Relaxed structures: Pna21 ZnGeN2(100) on P63mc ZnO(10-10)

1 cell of ZnGeN2(100) on 2 of ZnO(10-10), with [001] along [0001]; the film is strained by +0.7% and +0.4% in the plane and −0.2% along its normal. The learned potential PET-MAD placed the film on the substrate, for up to three pairs of terminations. DFT then relaxed up to 6 Å on each side of the interface, with the rest of the substrate held and the rest of the film rigid, and the same atoms of each slab alone.

The slab of P63mc ZnO(10-10) alone (32 O and 32 Zn atoms), relaxed in r2SCAN+rVV10:
64
Lattice="0 5.2019 0 -6.4641 0 0 0 0 33.6" pbc="T T F"
O -4.851 3.217 6.573
O -1.619 3.217 6.573
Zn -4.855 5.027 6.897
Zn -1.623 5.027 6.897
Zn -3.235 2.608 7.375
Zn -0.003 2.608 7.375
O -3.239 0.644 7.502
O -0.007 0.644 7.502
O -3.233 3.235 9.332
O -0.001 3.235 9.332
Zn -3.233 5.194 9.404
Zn -0.002 5.194 9.404
Zn -4.849 2.624 10.249
Zn -1.617 2.624 10.249
O -4.849 0.644 10.281
O -1.617 0.644 10.281
Zn -4.848 0.002 12.135
Zn -1.616 0.002 12.135
O -4.848 3.228 12.135
O -1.616 3.228 12.135
O -3.232 0.627 13.068
O 0 0.627 13.068
Zn -3.232 2.603 13.068
Zn 0 2.603 13.068
Zn -3.232 0.002 14.934
Zn 0 0.002 14.934
O -3.232 3.228 14.934
O 0 3.228 14.934
O -4.848 0.627 15.867
O -1.616 0.627 15.867
Zn -4.848 2.603 15.867
Zn -1.616 2.603 15.867
Zn -4.848 0.002 17.733
Zn -1.616 0.002 17.733
O -4.848 3.228 17.733
O -1.616 3.228 17.733
O -3.232 0.627 18.666
O 0 0.627 18.666
Zn -3.232 2.603 18.666
Zn 0 2.603 18.666
Zn -3.232 0.002 20.532
Zn 0 0.002 20.532
O -3.232 3.228 20.532
O 0 3.228 20.532
O -4.848 0.627 21.465
O -1.616 0.627 21.465
Zn -4.848 2.603 21.465
Zn -1.616 2.603 21.465
O -4.847 3.247 23.319
O -1.615 3.246 23.318
Zn -4.849 0.025 23.351
Zn -1.616 0.024 23.35
Zn -6.463 2.596 24.195
Zn -3.231 2.596 24.195
O -3.232 0.636 24.269
O 0 0.635 24.27
O -3.232 3.253 26.097
O 0 3.253 26.097
Zn -3.234 0.016 26.222
Zn -0.002 0.016 26.222
Zn -4.847 2.437 26.702
Zn -1.615 2.437 26.701
O -4.85 0.627 27.027
O -1.618 0.627 27.026
